Relaxed point defects in Ag2SnSe3 (Cc)

Each is one defect in a periodic cell, named by the atoms that it adds and removes. Nearby atoms may have rearranged, and its site needn't be the most stable one. Unless it was free, the lattice is the bulk crystal's, which may come from another functional.

One interstitial Zn atom (Ag48Se72Sn24Zn), relaxed in r2SCAN+rVV10:
145
Lattice="11.0062 -6.3628 0.1122 11.0062 6.3628 0.1122 -2.5255 0 27.3793" pbc="T T T"
Sn 3.391 -1.132 0.241
Sn 10.729 -1.148 0.306
Sn 18.091 -1.146 0.39
Se 2.136 1.017 0.594
Se 9.498 1.022 0.618
Ag 7.289 -3.211 0.746
Se 16.815 0.995 0.724
Ag 14.682 -3.227 0.848
Ag 11.031 3.122 0.811
Se 5.858 -0.982 1.109
Se 9.569 5.357 1.103
Se 13.206 -1.016 1.189
Se 9.821 -3.273 1.308
Se 6.202 3.084 1.289
Se 13.552 3.08 1.366
Ag 2.671 1.464 3.05
Ag 9.858 1.502 3.111
Ag 17.197 1.483 3.199
Sn 5.844 -0.777 3.748
Sn 9.536 5.583 3.729
Sn 13.154 -0.793 3.821
Ag 5.64 3.414 3.936
Ag 9.394 -2.996 4.011
Se 8.339 -0.623 4.025
Ag 12.999 3.403 4.017
Se 1 -0.545 4.068
Se 15.627 -0.556 4.288
Se 8.405 3.338 4.441
Se 12.091 -3.109 4.514
Se 15.738 3.298 4.569
Se 4.597 1.175 4.729
Se 11.871 1.165 4.727
Se 19.232 1.148 4.766
Ag 8.642 -1.264 6.489
Ag 12.152 4.916 6.54
Ag 15.93 -1.456 6.637
Sn 4.954 -3.047 7.091
Sn 8.559 3.192 7.071
Sn 12.189 -3.152 7.155
Ag 19.497 0.867 7.433
Ag 12.338 1.035 7.394
Ag 4.868 0.993 7.5
Se 7.483 0.956 7.69
Se 7.368 -3.149 7.794
Se 3.434 -1.182 7.778
Se 11.08 -5.43 7.902
Se 10.902 -1.118 7.899
Se 18.137 -1.247 8.023
Se 14.891 1.017 8.029
Se 10.933 3.184 7.98
Se 14.544 -3.135 8.057
Ag 7.607 -2.6 10.328
Ag 3.949 -0.582 10.288
Ag 13.56 -2.617 10.426
Ag 10.715 -1.5 10.442
Sn 7.783 1.766 10.383
Sn 10.729 -5.418 10.529
Sn 14.682 1.532 10.585
Ag 11.295 3.335 10.639
Ag 17.727 -1.152 10.69
Se 6.416 -0.449 10.993
Se 9.476 5.179 11.044
Se 2.237 1.252 11.214
Se 5.319 3.052 11.188
Se 10.352 0.938 11.391
Se 17.201 1.382 11.37
Se 13.707 3.635 11.501
Se 9.648 -3.451 11.671
Se 13.393 -0.395 11.716
Zn 15.471 -1.424 12.377
Ag 6.656 2.668 13.34
Ag 5.887 -0.673 13.468
Ag 9.274 5.264 13.613
Sn 9.836 0.975 13.873
Sn 2.199 1.134 13.861
Sn 17.064 1.417 14.005
Ag 13.516 3.33 14.162
Ag 9.918 -3.024 14.333
Se 0.898 -0.976 14.287
Se 8.394 -0.983 14.507
Se 16.382 -0.992 14.599
Ag 13.743 -0.981 14.692
Se 8.486 -5.216 14.814
Se 5.027 -2.853 14.794
Se 4.66 1.245 14.771
Se 8.678 3.032 14.812
Se 12.352 -3.109 15.046
Se 12.226 1.137 14.977
Ag 1.378 -1.494 16.728
Ag 8.825 -1.507 16.97
Ag 15.56 -1.302 17.119
Sn 8.274 -5.606 17.428
Ag 4.659 -3.189 17.415
Sn 4.637 0.835 17.374
Ag 8.245 2.841 17.494
Ag 11.755 -3.532 17.628
Sn 12.036 0.888 17.564
Se -0.285 0.48 17.831
Se 7.099 0.539 17.842
Se 14.506 0.901 18.054
Se 7.251 -3.312 18.223
Se 18.009 -1.297 18.212
Se 14.455 -3.335 18.345
Se 3.373 -1.121 18.305
Se 10.856 3.106 18.264
Se 10.912 -1.182 18.433
Ag 7.286 1.313 20.24
Ag 11.063 -5.069 20.316
Ag 14.68 1.151 20.598
Ag 7.421 5.316 20.698
Sn 7.37 -3.363 20.877
Sn 3.695 3.004 20.869
Sn 11.016 3.06 20.921
Ag 3.746 -0.993 20.955
Ag 11.012 -0.916 21.098
Se 9.789 -3.199 21.563
Se 6.284 -1.093 21.622
Se 2.269 1.065 21.586
Se 9.546 1.141 21.615
Se 6.104 3.178 21.568
Se 13.425 3.166 21.639
Se 9.905 5.308 21.642
Se 13.563 -1.115 21.731
Se 17.039 0.998 21.703
Ag 10.024 -3.479 24.142
Sn 5.984 -1.271 24.238
Ag 2.021 1.042 24.219
Ag 9.289 1.047 24.238
Ag 6.33 2.868 24.157
Ag 13.606 2.871 24.236
Ag 16.725 1.035 24.328
Sn 9.645 5.122 24.264
Sn 13.329 -1.241 24.352
Se 4.723 0.872 24.622
Se 8.413 -5.456 24.671
Se 12.011 0.872 24.704
Se 1.142 -1.303 25.002
Se 8.49 -1.322 25.066
Se 15.84 -1.309 25.152
Se 4.826 -3.199 25.357
Se 8.523 3.201 25.428
Se 12.185 -3.173 25.472
Ag 4.362 1.087 27.137
Ag 8.016 -5.241 27.174
Ag 11.691 1.069 27.226

One interstitial Zn atom (Ag48Se72Sn24Zn, charge -2), relaxed in r2SCAN+rVV10:
145
Lattice="11.0062 -6.3628 0.1122 11.0062 6.3628 0.1122 -2.5255 0 27.3793" pbc="T T T"
Sn 3.571 -1.314 0.297
Se 16.947 0.893 0.592
Se 9.453 0.983 0.704
Ag 7.833 -3.662 0.802
Se 10.292 -2.991 0.882
Se 2.905 1.029 0.947
Se 6.981 3.403 0.906
Ag 11.013 3.012 0.959
Se 6.134 -1.436 1.07
Se 13.635 2.908 1.326
Se 10.35 5.488 1.433
Se 14.052 -1.765 1.535
Zn 16.391 -1.253 1.591
Ag 17.614 0.959 3.096
Ag 10.196 1.096 3.161
Ag 9.898 -2.857 3.422
Ag 2.555 0.895 3.547
Sn 6.249 -0.834 3.621
Ag 6.504 3.682 3.552
Sn 13.767 -1.01 3.937
Ag 13.638 3.648 3.864
Sn 10.11 5.57 3.908
Se 5.144 1.378 4.086
Se 12.528 1.161 4.313
Se 8.756 -5.068 4.415
Se 8.659 -0.758 4.393
Se 5.202 -3.107 4.496
Se 8.942 3.26 4.569
Se 12.396 -3.143 4.69
Se 16.159 -0.719 4.76
Se 1.337 -0.862 4.986
Ag 5.132 1.229 6.631
Ag 12.165 0.861 6.804
Ag 8.501 -1.291 6.889
Ag 8.668 -5.009 6.978
Sn 5.071 -2.938 7.102
Sn 8.74 3.359 7.167
Sn 12.387 -3.002 7.279
Ag 15.886 -0.988 7.429
Se 3.815 -0.827 7.653
Ag 12.206 5.127 7.809
Se 18.509 -0.895 7.895
Se 7.479 1.195 7.924
Se 14.787 -3.25 8.029
Se 10.939 -1.072 7.989
Se 14.678 1.329 7.995
Se 11.115 -5.153 8.09
Se 11.026 2.873 8.124
Se 7.33 -3.166 8.19
Ag 3.096 -0.962 10.155
Ag 17.845 -1.127 10.361
Sn 7.292 1.356 10.539
Ag 11.39 3.895 10.518
Ag 15.017 -2.807 10.595
Ag 10.703 -0.841 10.627
Sn 14.589 1.381 10.608
Sn 10.834 -4.947 10.673
Ag 7.265 -2.788 10.871
Se 5.817 -0.656 10.899
Se 13.386 -0.794 10.992
Se 9.557 5.644 11.037
Se 2.367 1.394 11.29
Se 9.793 1.492 11.415
Se 17.082 1.222 11.463
Se 9.712 -2.97 11.727
Se 6.202 3.275 11.762
Se 13.565 3.355 11.782
Ag 5.665 -1.086 13.397
Ag 12.895 -1.101 13.484
Ag 9.238 5.214 13.531
Sn 2.086 1.148 13.886
Sn 9.424 1.193 13.988
Sn 16.736 1.093 14.067
Se 0.848 -1.02 14.208
Se 8.208 -0.986 14.295
Ag 9.648 -3.208 14.461
Se 15.465 -1.034 14.476
Ag 5.975 3.199 14.545
Ag 13.367 3.208 14.578
Se 8.196 -5.391 14.813
Se 4.535 0.971 14.78
Se 11.899 1.014 14.837
Se 4.915 -3.071 14.896
Se 12.187 -3.089 15.013
Se 8.517 3.277 15.079
Ag 1.177 -1.513 16.693
Ag 8.474 -1.587 16.769
Ag 15.788 -1.489 16.98
Sn 4.445 0.785 17.416
Ag 4.198 -3.35 17.483
Sn 11.819 0.77 17.469
Sn 19.113 0.744 17.553
Ag 11.68 -3.481 17.684
Se -0.415 0.53 17.705
Se 6.931 0.533 17.722
Ag 8.038 2.892 17.764
Se 14.284 0.625 17.944
Se 6.965 -3.361 18.117
Se 10.733 3.041 18.225
Se 14.337 -3.333 18.308
Se 3.145 -1.152 18.339
Se 10.533 -1.216 18.296
Se 17.879 -1.222 18.497
Ag 10.898 -5.134 20.235
Ag 7.048 1.146 20.182
Ag 14.415 1.026 20.474
Sn 7.058 -3.356 20.769
Sn 3.415 3.063 20.864
Sn 10.839 3.054 20.891
Ag 3.246 -1.009 21.045
Ag 10.427 -1.012 20.97
Ag 7.241 5.299 21.088
Se 5.88 -1.122 21.43
Se 5.873 3.074 21.442
Se 9.463 -3.354 21.498
Se 13.066 -1.125 21.508
Se 9.299 1.203 21.582
Se 16.755 1.021 21.667
Se 1.992 1.152 21.678
Se 13.226 3.02 21.675
Se 9.786 5.317 21.684
Ag 9.323 -3.399 24.126
Sn 5.703 -1.196 24.107
Ag 6.233 2.895 24.052
Sn 12.976 -1.141 24.181
Ag 9.282 1.309 24.198
Ag 16.533 1.089 24.285
Ag 13.427 2.925 24.31
Ag 1.875 1.25 24.405
Sn 9.509 5.154 24.361
Se 15.46 -1.332 24.583
Se 8.182 -1.062 24.649
Se 4.536 0.979 24.668
Se 8.186 -5.523 24.995
Se 1.041 -1.208 25.022
Se 11.841 0.974 24.962
Se 11.664 -2.982 25.322
Se 4.701 -3.144 25.358
Se 8.293 3.277 25.526
Sn 16.539 -0.696 27.098
Ag 2.26 2.574 27.145
Ag 4.432 0.72 27.243
Sn 8.721 -0.709 27.297
Ag 8.99 -5.143 27.437
Ag 11.303 0.521 27.494

One interstitial Zn atom (Ag48Se72Sn24Zn, charge -1, atomic moments summing to 0.7 μB), relaxed in r2SCAN+rVV10:
145
Lattice="11.0062 -6.3628 0.1122 11.0062 6.3628 0.1122 -2.5255 0 27.3793" pbc="T T T"
Sn 3.373 -1.135 0.24
Sn 10.722 -1.147 0.292
Sn 18.088 -1.146 0.388
Se 2.124 1.018 0.609
Se 9.497 1.032 0.558
Se 16.815 0.998 0.717
Ag 7.283 -3.203 0.756
Ag 11.015 3.147 0.829
Ag 14.681 -3.237 0.904
Se 5.842 -0.975 1.098
Se 9.565 5.379 1.101
Se 13.19 -1.023 1.19
Se 9.817 -3.265 1.317
Se 6.213 3.082 1.299
Se 13.539 3.077 1.368
Ag 2.655 1.453 3.074
Ag 9.827 1.499 3.05
Ag 17.196 1.486 3.195
Sn 5.833 -0.762 3.737
Sn 9.521 5.577 3.733
Sn 13.129 -0.8 3.824
Ag 9.389 -3.001 4.042
Se 8.333 -0.624 3.978
Ag 5.632 3.413 3.951
Ag 12.999 3.402 4.043
Se 0.982 -0.555 4.095
Se 15.605 -0.561 4.248
Se 8.399 3.326 4.429
Se 12.073 -3.11 4.543
Se 15.726 3.316 4.533
Se 4.589 1.175 4.749
Se 11.825 1.165 4.685
Se 19.219 1.139 4.776
Ag 8.639 -1.212 6.448
Ag 15.859 -1.409 6.631
Ag 12.147 4.933 6.581
Sn 4.903 -3.056 7.057
Sn 8.513 3.186 7.071
Sn 12.159 -3.159 7.191
Ag 12.113 1.042 7.367
Ag 19.48 0.898 7.462
Ag 4.842 1.016 7.545
Se 7.331 -3.109 7.72
Se 7.455 0.956 7.715
Se 3.429 -1.17 7.792
Se 14.717 1.039 7.839
Se 11.047 -5.427 7.961
Se 10.83 -1.161 7.957
Se 18.104 -1.235 7.974
Se 10.865 3.234 8.018
Se 14.52 -3.113 8.073
Ag 7.501 -2.695 10.296
Ag 3.923 -0.635 10.345
Sn 14.564 1.49 10.43
Ag 13.491 -2.65 10.454
Ag 10.705 -1.517 10.528
Sn 7.678 1.758 10.453
Sn 10.66 -5.418 10.598
Ag 17.639 -1.205 10.597
Ag 11.156 3.366 10.697
Se 6.385 -0.504 11.038
Se 17.041 1.324 11.073
Se 9.367 5.208 11.126
Se 2.186 1.224 11.212
Se 5.227 3.047 11.263
Se 10.28 0.936 11.392
Se 13.614 3.59 11.418
Se 9.561 -3.45 11.72
Se 13.358 -0.407 11.694
Zn 15.509 -1.297 12.381
Ag 6.691 2.896 13.36
Ag 5.752 -0.834 13.49
Ag 9.348 5.313 13.706
Sn 17.357 1.594 13.835
Sn 9.846 0.937 13.885
Sn 2.268 1.145 13.865
Ag 13.576 3.268 14.048
Se 0.998 -0.986 14.282
Ag 9.966 -2.957 14.385
Se 8.35 -0.988 14.48
Se 16.537 -0.847 14.524
Se 4.74 1.285 14.74
Ag 13.917 -0.958 14.754
Se 8.743 3.029 14.817
Se 4.995 -2.935 14.875
Se 12.267 1.098 14.946
Se 8.695 -5.213 15.002
Se 12.431 -3.063 14.99
Ag 1.41 -1.462 16.731
Ag 8.79 -1.52 16.945
Ag 15.715 -1.286 17
Sn 4.698 0.835 17.327
Sn 8.427 -5.644 17.524
Ag 11.87 -3.64 17.539
Ag 4.707 -3.289 17.489
Sn 12.059 0.844 17.525
Ag 8.284 2.832 17.483
Se 7.143 0.535 17.875
Se -0.154 0.44 18.059
Se 14.524 0.809 18.063
Se 18.084 -1.305 18.247
Se 10.911 3.083 18.239
Se 7.311 -3.358 18.261
Se 14.555 -3.314 18.315
Se 10.953 -1.266 18.323
Se 3.454 -1.138 18.256
Ag 7.281 1.332 20.267
Ag 11.03 -4.941 20.49
Ag 14.697 1.179 20.59
Ag 7.438 5.328 20.725
Sn 3.735 3.015 20.838
Sn 7.391 -3.345 20.893
Ag 3.724 -0.978 20.895
Ag 11.08 -0.891 20.94
Sn 11.034 3.062 20.89
Se 6.258 -1.091 21.617
Se 2.315 1.093 21.603
Se 9.587 1.125 21.577
Se 6.125 3.198 21.599
Se 13.436 3.181 21.637
Se 9.77 -3.073 21.676
Se 13.588 -1.112 21.72
Se 17.053 1.014 21.712
Se 9.929 5.306 21.655
Ag 10.037 -3.54 24.243
Sn 5.983 -1.278 24.227
Ag 9.292 1.018 24.194
Ag 1.998 1.056 24.23
Ag 6.344 2.838 24.183
Ag 13.606 2.865 24.235
Sn 13.334 -1.248 24.337
Ag 16.694 1.033 24.328
Sn 9.652 5.083 24.26
Se 4.715 0.859 24.612
Se 8.398 -5.501 24.657
Se 12.015 0.862 24.703
Se 1.147 -1.301 25.006
Se 8.491 -1.34 25.059
Se 15.845 -1.32 25.153
Se 4.825 -3.198 25.365
Se 8.55 3.157 25.435
Se 12.212 -3.163 25.517
Ag 4.339 1.093 27.123
Ag 8.01 -5.21 27.154
Ag 11.688 1.062 27.23

One interstitial Zn atom (Ag48Se72Sn24Zn, charge +1, atomic moments summing to 0.7 μB), relaxed in r2SCAN+rVV10:
145
Lattice="11.0062 -6.3628 0.1122 11.0062 6.3628 0.1122 -2.5255 0 27.3793" pbc="T T T"
Sn 3.236 -1.208 0.287
Sn 18.164 -0.889 0.413
Ag 14.609 1.137 0.414
Ag 10.608 3.107 0.451
Se 2.251 1.079 0.62
Se 9.622 0.675 0.816
Ag 15.054 -3.448 0.916
Se 17.2 1.354 0.934
Se 6.609 3.095 1.058
Se 9.649 5.468 1.094
Se 5.64 -1.6 1.239
Se 13.126 3.073 1.271
Se 10.069 -3.084 1.363
Se 13.71 -1.159 1.377
Ag 2.501 1.529 3.129
Ag 10.013 1.558 3.247
Ag 17.195 1.436 3.513
Sn 5.877 -0.839 3.745
Ag 5.911 3.329 3.808
Sn 9.649 5.642 3.757
Sn 13.434 -0.829 3.908
Ag 9.527 -2.816 4.03
Ag 13.191 3.394 3.965
Se 1.111 -0.607 4.095
Se 8.352 -0.509 4.122
Se 15.904 -0.709 4.436
Se 4.661 1.203 4.54
Se 8.543 3.383 4.527
Se 8.448 -5.091 4.678
Se 12.182 -3.008 4.66
Se 12.108 1.143 4.714
Se 15.786 3.316 4.741
Ag 8.649 -1.244 6.535
Ag 12.334 5.106 6.644
Ag 15.942 -1.227 6.924
Ag 5.033 1.017 7.173
Sn 8.679 3.368 7.198
Ag 8.654 -5.346 7.33
Sn 4.973 -2.968 7.259
Sn 12.323 -3.022 7.301
Ag 12.356 0.948 7.384
Se 7.411 -3.085 7.878
Se 3.553 -1.004 7.907
Se 7.56 1.103 7.905
Se 11.095 3.215 7.877
Se 11.21 -5.28 7.996
Se 14.719 -3.181 8.042
Se 10.86 -1.087 7.968
Se 18.282 -1.067 8.09
Se 14.887 1.121 8.074
Ag 7.619 -2.858 10.486
Ag 3.293 -1.01 10.535
Sn 7.249 1.263 10.524
Ag 11.278 3.472 10.464
Sn 10.949 -5.132 10.608
Ag 14.894 -2.79 10.638
Ag 10.513 -1.073 10.581
Ag 17.974 -1.036 10.723
Sn 14.595 1.254 10.682
Se 5.996 -0.876 10.942
Se 13.25 -0.84 11.035
Se 9.678 5.46 10.98
Se 2.448 1.348 11.323
Se 9.759 1.327 11.354
Se 17.118 1.333 11.471
Se 6.116 3.171 11.707
Se 9.797 -3.225 11.773
Se 13.457 3.205 11.774
Ag 5.626 -1.041 13.462
Ag 9.282 5.289 13.487
Ag 12.962 -1.099 13.556
Sn 2.154 1.163 13.925
Sn 9.486 1.16 13.967
Sn 16.839 1.161 14.081
Se 0.901 -0.997 14.187
Se 8.24 -1 14.291
Se 15.577 -0.993 14.391
Ag 9.783 -3.111 14.52
Ag 13.441 3.235 14.519
Ag 6.108 3.262 14.462
Se 8.315 -5.338 14.825
Se 11.966 1.031 14.832
Se 4.633 1.051 14.791
Se 4.956 -3.06 14.965
Se 8.628 3.29 15.009
Se 12.299 -3.08 15.097
Ag 1.264 -1.492 16.648
Ag 8.639 -1.454 16.765
Ag 15.961 -1.494 16.866
Sn 8.28 -5.603 17.439
Sn 4.59 0.788 17.408
Sn 11.926 0.777 17.448
Ag 4.518 -3.463 17.619
Ag 8.136 2.93 17.654
Ag 11.851 -3.496 17.751
Se -0.26 0.513 17.796
Se 7.062 0.568 17.844
Se 14.401 0.553 17.893
Se 7.207 -3.304 18.154
Se 3.312 -1.212 18.215
Se 10.844 3.069 18.19
Se 14.523 -3.297 18.337
Se 10.685 -1.214 18.331
Se 17.992 -1.195 18.45
Ag 7.306 1.483 20.203
Ag 11.011 -5.031 20.29
Ag 14.715 1.32 20.273
Sn 7.344 -3.271 20.782
Ag 3.556 -1.011 20.847
Sn 10.994 3.08 20.822
Sn 3.63 3.086 20.865
Ag 11.038 -0.949 20.971
Ag 7.328 5.335 20.986
Se 6.162 -0.952 21.309
Se 9.572 1.145 21.517
Se 9.743 -3.174 21.557
Se 2.234 1.108 21.586
Se 16.945 1.139 21.641
Se 13.385 3.107 21.613
Se 9.892 5.342 21.631
Se 13.554 -0.977 21.731
Se 6.012 3.155 21.701
Sn 5.948 -1.067 23.913
Ag 9.985 -3.56 24.141
Ag 9.524 0.941 24.114
Ag 1.712 1.214 24.13
Ag 16.632 1.369 24.234
Ag 12.968 2.967 24.153
Sn 9.475 5.13 24.222
Sn 13.203 -1.13 24.347
Ag 5.868 3.117 24.33
Se 8.257 -5.445 24.697
Se 8.359 -1.332 24.707
Se 4.525 0.916 24.869
Se 4.47 -2.858 24.96
Se 0.942 -1.166 25.014
Se 8.364 3.062 25.136
Se 15.738 -0.968 25.155
Se 11.945 0.881 25.18
Se 12.094 -3.053 25.549
Zn 5.621 2.052 26.814
Ag 5.664 -3.442 27.114
Ag 4.957 -0.616 27.119
Ag 8.186 -5.088 27.222
Sn 8.797 -1.263 27.406

One interstitial B atom (Ag48BSe72Sn24, charge +3), loosely relaxed in r2SCAN+rVV10:
145
Lattice="11.0062 -6.3628 0.1122 11.0062 6.3628 0.1122 -2.5255 0 27.3793" pbc="T T T"
Sn 3.362 -1.132 0.141
Sn 10.698 -1.109 0.282
Sn 18.05 -1.116 0.393
Se 2.195 1.055 0.585
Ag 7.266 -3.228 0.663
Se 9.458 1.038 0.725
Ag 11.05 3.121 0.692
Ag 14.718 -3.175 0.813
Se 16.767 0.99 0.854
Se 5.853 -0.944 1.051
Se 9.547 5.338 1.115
Se 13.204 -0.988 1.159
Se 9.801 -3.242 1.289
Se 13.576 3.07 1.295
Se 6.194 3.106 1.359
Ag 2.397 1.477 3.085
Ag 9.805 1.562 3.174
Ag 17.272 1.331 3.317
Sn 5.713 -0.957 3.632
Sn 9.518 5.669 3.706
Ag 9.194 -2.738 3.801
Sn 13.107 -0.798 3.764
Ag 12.58 3.17 3.764
Ag 16.866 -2.65 4.022
Se 1.002 -0.688 4.047
Se 8.093 -0.411 4.312
Se 15.523 3.197 4.433
Se 11.97 -3.074 4.503
Se 15.495 -0.493 4.539
Se 8.442 3.428 4.628
Se 8.341 -5.066 4.715
Se 4.531 1.224 4.674
Se 11.721 1.014 4.817
Ag 8.854 -1.473 6.531
Ag 1.172 -0.878 6.575
B 4.12 0.898 6.599
Ag 15.981 -1.766 6.691
Sn 4.952 -3.092 6.876
Ag 6.316 -0.023 6.959
Sn 12.201 -3.138 7.106
Sn 8.804 3.551 7.252
Ag 19.311 0.981 7.49
Ag 12.215 1.06 7.481
Se 3.707 -0.749 7.645
Se 3.728 2.557 7.681
Se 7.257 -3.016 7.888
Se 11.242 3.446 7.932
Se 10.941 -5.22 7.989
Se 10.969 -1.144 8.036
Se 14.826 1.199 7.99
Se 18.074 -1.177 8.173
Se 8.2 1.186 8.161
Ag 11.247 3.316 10.55
Ag 7.634 -2.876 10.551
Ag 14.998 -2.92 10.628
Ag 3.461 -0.904 10.622
Sn 14.721 1.337 10.625
Sn 10.917 -5.132 10.662
Se 13.478 -0.865 10.746
Sn 7.403 1.318 10.663
Ag 10.766 -1.104 10.751
Se 6.09 -0.823 10.849
Ag 18.083 -0.975 10.862
Se 9.737 5.411 11.014
Se 2.431 1.38 11.276
Se 9.879 1.25 11.505
Se 17.18 1.37 11.485
Se 13.543 3.269 11.689
Se 9.802 -3.215 11.823
Se 6.194 3.201 11.769
Ag 13.057 -1.129 13.268
Ag 5.7 -1.075 13.385
Ag 9.285 5.318 13.543
Sn 2.208 1.178 13.941
Sn 9.546 1.145 14.121
Sn 16.83 1.205 14.126
Se 0.925 -0.966 14.198
Se 15.592 -0.971 14.337
Se 8.262 -1.001 14.358
Ag 13.364 3.213 14.514
Ag 9.808 -3.103 14.62
Ag 6.1 3.269 14.555
Se 8.306 -5.295 14.835
Se 12.05 0.944 14.821
Se 4.689 1.025 14.759
Se 4.902 -3.01 14.933
Se 12.366 -2.998 14.968
Se 8.644 3.306 15.045
Ag 1.275 -1.466 16.687
Ag 15.892 -1.45 16.849
Ag 8.614 -1.47 16.86
Sn 4.635 0.78 17.401
Sn 8.294 -5.604 17.465
Sn 12.022 0.765 17.47
Ag 11.875 -3.46 17.625
Ag 4.585 -3.423 17.628
Ag 8.259 2.881 17.722
Se -0.234 0.567 17.766
Se 7.099 0.566 17.892
Se 14.485 0.595 17.948
Se 7.226 -3.329 18.238
Se 3.349 -1.201 18.23
Se 10.922 3.038 18.222
Se 14.545 -3.311 18.268
Se 10.742 -1.211 18.322
Se 18.016 -1.241 18.358
Ag 10.987 -5.017 20.28
Ag 7.294 1.332 20.299
Ag 14.674 1.306 20.373
Sn 3.683 3.034 20.809
Sn 7.358 -3.347 20.889
Ag 3.741 -0.979 20.861
Sn 11.029 3.031 20.879
Ag 7.388 5.352 20.87
Ag 11.061 -0.982 20.96
Se 2.253 1.075 21.48
Se 9.763 -3.188 21.619
Se 6.251 -1.066 21.621
Se 9.594 1.083 21.569
Se 6.071 3.18 21.601
Se 13.432 3.184 21.618
Se 9.916 5.309 21.618
Se 13.591 -1.062 21.679
Se 16.948 1.05 21.678
Ag 1.855 1.102 24.051
Ag 9.934 -3.476 24.207
Sn 5.923 -1.251 24.221
Ag 9.305 1.066 24.17
Ag 6.176 2.813 24.186
Ag 13.586 2.891 24.192
Sn 9.574 5.111 24.213
Sn 13.284 -1.243 24.28
Ag 16.67 1.02 24.277
Se 4.563 0.834 24.628
Se 8.341 -5.474 24.701
Se 12.001 0.887 24.663
Se 1.091 -1.284 24.936
Se 8.443 -1.274 25.074
Se 15.786 -1.302 25.184
Se 4.797 -3.209 25.333
Se 8.438 3.178 25.359
Se 12.155 -3.155 25.456
Ag 4.423 1.15 27.135
Ag 8.101 -5.296 27.231
Ag 11.72 1.062 27.161

One interstitial B atom (Ag48BSe72Sn24, charge -1), relaxed in r2SCAN+rVV10:
145
Lattice="11.0062 -6.3628 0.1122 11.0062 6.3628 0.1122 -2.5255 0 27.3793" pbc="T T T"
Sn 3.434 -1.469 0.264
Ag 13.92 0.467 0.38
Se 10.627 -2.835 0.893
Se 9.331 1.086 0.935
Se 6.617 3.514 0.869
Se 2.908 0.858 1.039
Se 13.076 2.919 1.045
Se 10.08 5.482 0.992
Se 5.929 -2.036 1.15
B 16.268 -1.575 1.503
Se 16.584 0.379 1.495
Se 14.293 -2.043 1.561
Ag 9.95 -2.645 3.329
Ag 9.76 0.473 3.407
Ag 6.36 3.788 3.437
Sn 6.098 -1.163 3.642
Ag 13.347 3.223 3.635
Sn 9.912 5.388 3.554
Ag 2.677 0.849 3.763
Se 8.787 -5.089 3.916
Sn 13.746 -1.249 3.96
Se 5.27 1.196 3.998
Se 12.295 0.809 4.136
Ag 17.213 0.766 4.131
Se 8.776 3.12 4.402
Se 12.281 -3.315 4.664
Se 8.373 -1.24 4.748
Se 15.808 3.082 4.679
Se 12.166 5.284 4.698
Se 15.934 -1.221 5.232
Ag 4.451 0.892 6.358
Ag 19.121 1.194 6.455
Ag 12.356 1.033 6.687
Sn 8.633 3.31 7.02
Sn 4.814 -3.034 7.169
Sn 12.152 -3.087 7.265
Ag 11.815 5.307 7.347
Ag 8.299 -0.982 7.469
Se 3.458 -1.013 7.8
Se 10.934 -0.936 7.785
Se 7.206 -3.313 7.925
Se 18.476 -0.922 7.852
Se 7.114 1.335 7.866
Se 10.952 2.909 7.922
Se 10.69 -5.12 8.008
Ag 15.888 -1.435 7.975
Se 14.472 -3.619 8.129
Se 14.676 1.096 8.051
Ag 10.414 -1.069 10.323
Ag 17.819 -0.964 10.388
Ag 3.292 -0.818 10.436
Ag 11.055 3.599 10.434
Ag 7.532 -2.812 10.487
Ag 14.948 -2.587 10.549
Sn 7.21 1.376 10.49
Sn 10.821 -5.078 10.63
Sn 14.443 1.353 10.648
Se 5.962 -0.773 10.911
Se 13.151 -0.775 11.031
Se 9.499 5.556 11.094
Se 9.708 1.311 11.34
Se 2.355 1.477 11.311
Se 16.981 1.373 11.419
Se 13.34 3.378 11.636
Se 6.138 3.318 11.677
Se 9.735 -3.102 11.755
Ag 5.661 -1.051 13.426
Ag 12.923 -1.079 13.553
Ag 9.196 5.366 13.633
Sn 2.119 1.203 13.915
Sn 9.422 1.19 13.965
Sn 16.764 1.219 14.043
Se 0.83 -0.925 14.238
Se 15.527 -0.946 14.377
Ag 13.31 3.257 14.358
Ag 9.771 -3.013 14.511
Se 8.181 -0.939 14.456
Ag 5.998 3.278 14.463
Se 4.6 1.047 14.794
Se 11.903 1.054 14.835
Se 8.227 -5.206 14.851
Se 4.811 -3.016 14.897
Se 8.523 3.293 15.025
Se 12.277 -3.046 15.117
Ag 1.375 -1.377 16.667
Ag 15.753 -1.372 16.887
Ag 8.702 -1.293 16.93
Sn 4.587 0.904 17.438
Sn 8.213 -5.491 17.48
Sn 11.933 0.869 17.474
Ag 4.565 -3.273 17.599
Ag 8.206 3.01 17.727
Ag 11.795 -3.437 17.763
Se -0.329 0.582 17.824
Se 14.407 0.769 17.934
Se 7.032 0.704 18.012
Se 10.882 3.187 18.143
Se 7.21 -3.172 18.204
Se 3.325 -1.083 18.301
Se 14.484 -3.217 18.375
Se 17.922 -1.146 18.353
Se 10.767 -1.133 18.454
Ag 10.844 -4.831 20.291
Ag 7.002 1.758 20.343
Ag 14.664 1.101 20.47
Sn 11.005 3.153 20.79
Ag 7.389 4.94 20.848
Sn 7.252 -3.231 20.862
Sn 3.587 3.136 20.937
Ag 3.488 -0.927 21.002
Ag 10.807 -1.025 21.215
Se 9.484 1.232 21.277
Se 6.106 -0.916 21.435
Se 17.085 0.959 21.444
Se 2.105 1.195 21.562
Se 13.389 3.1 21.587
Se 9.908 5.402 21.58
Se 9.579 -3.219 21.844
Se 13.395 -1.003 21.801
Se 5.846 3.223 22.063
Ag 10.101 0.767 23.726
Ag 16.67 1.276 23.941
Sn 5.895 -0.947 24.066
Ag 1.994 1.311 24.182
Ag 13.081 3.101 24.161
Sn 9.556 5.137 24.205
Sn 13.384 -1.117 24.476
Ag 9.532 -3.364 24.61
Se 8.58 2.889 24.713
Se 8.347 -0.945 24.83
Se 8.203 -5.591 24.944
Se 4.633 -2.983 24.898
Se 1.02 -1.072 25.002
Se 4.559 1.009 25.029
Ag 6.015 3.16 24.993
Se 12.168 0.951 25.244
Se 15.834 -0.886 25.257
Se 12.014 -2.989 25.499
Ag 2.467 1.806 27.148
Ag 5.831 -2.926 27.181
Ag 9.169 -5.078 27.288
Ag 8.019 3.161 27.256
Ag 4.677 -0.1 27.423
Sn 8.78 -0.391 27.467
Sn 16.44 0.628 27.559
